Relaxed structures: Pmmn Cu3Sn(100) on P63mc AlN(11-20)

1 cell of Cu3Sn(100) on 1 of AlN(11-20), with [001] along [0001]; the film is strained by +4.5% and −1.6% in the plane and −1.1% along its normal. The learned potential PET-MAD placed the film on the substrate, for up to three pairs of terminations. DFT then relaxed up to 6 Å on each side of the interface, with the rest of the substrate held and the rest of the film rigid, and the same atoms of each slab alone.

The interface (24 Al, 18 Cu, 24 N and 6 Sn atoms), relaxed in r2SCAN+rVV10:
72
Lattice="4.9718 0 0 0 5.3721 0 0 0 43.2" pbc="T T F"
N 3.107 0.896 6.689
N 0.623 4.478 6.69
Al 4.869 0.734 6.86
Al 2.385 4.64 6.857
N 0.591 1.79 8.21
Al 2.488 1.804 8.172
Al 0.001 3.568 8.171
N 3.077 3.582 8.208
N 3.063 0.905 9.765
Al 4.963 0.891 9.784
N 0.577 4.468 9.765
Al 2.478 4.482 9.783
N 0.582 1.79 11.318
Al 2.478 1.794 11.32
N 3.068 3.582 11.317
Al 4.963 3.579 11.319
N 3.066 0.895 12.866
Al 4.963 0.895 12.866
N 0.58 4.477 12.866
Al 2.478 4.477 12.866
N 0.58 1.791 14.417
Al 2.478 1.791 14.417
N 3.066 3.581 14.417
Al 4.963 3.581 14.417
N 3.066 0.895 15.968
Al 4.963 0.895 15.968
N 0.58 4.477 15.968
Al 2.478 4.477 15.968
N 0.58 1.791 17.518
Al 2.478 1.791 17.518
N 3.066 3.581 17.518
Al 4.963 3.581 17.518
N 3.068 0.898 19.075
Al 4.966 0.899 19.073
N 0.584 4.481 19.061
Al 2.48 4.478 19.073
N 0.584 1.797 20.62
Al 2.481 1.794 20.629
N 3.071 3.585 20.625
Al 4.967 3.586 20.604
N 0.602 4.51 22.136
Al 0 0.907 22.191
N 3.085 0.882 22.186
Al 2.486 4.48 22.198
Al 4.945 3.553 23.584
Al 2.467 1.825 23.678
N 0.636 1.853 23.651
N 3.119 3.543 23.666
Cu 0.346 1.908 25.671
Cu 3.132 3.455 25.71
Sn 0.715 4.727 25.928
Cu 3.107 0.73 25.952
Cu 4.663 0.728 27.928
Sn 2.074 2.116 27.911
Cu 4.571 3.308 27.874
Cu 2.49 4.741 27.95
Cu 3.144 0.702 29.996
Cu 0.337 2.049 30.025
Cu 3.15 3.433 30.037
Sn 0.659 4.728 30.013
Cu 4.62 0.733 32.126
Sn 2.127 2.051 32.082
Cu 4.622 3.37 32.126
Cu 2.441 4.737 32.13
Cu 3.078 0.748 34.213
Cu 0.429 2.052 34.2
Cu 3.077 3.355 34.214
Sn 0.632 4.738 34.232
Cu 4.578 0.767 36.235
Cu 4.58 3.337 36.234
Cu 2.427 4.739 36.265
Sn 2.108 2.054 36.565

The strained slab of Pmmn Cu3Sn(100) alone (18 Cu and 6 Sn atoms), relaxed in r2SCAN+rVV10:
24
Lattice="4.9718 0 0 0 5.3721 0 0 0 24" pbc="T T F"
Sn 0.698 4.776 6.518
Cu 3.205 0.703 6.826
Cu 0.386 2.089 6.8
Cu 3.204 3.476 6.826
Cu 4.713 0.699 8.849
Sn 2.166 2.089 8.842
Cu 4.714 3.48 8.849
Cu 2.393 4.775 8.855
Cu 3.192 0.714 10.932
Cu 0.366 2.089 10.931
Cu 3.192 3.464 10.932
Sn 0.718 4.775 11.001
Sn 2.167 2.089 13.012
Cu 4.66 0.771 13.056
Cu 4.662 3.408 13.056
Cu 2.481 4.775 13.06
Cu 3.118 0.786 15.143
Cu 0.468 2.09 15.129
Cu 3.116 3.393 15.144
Sn 0.672 4.776 15.161
Cu 4.618 0.805 17.164
Cu 4.62 3.375 17.163
Cu 2.467 4.777 17.194
Sn 2.148 2.092 17.494
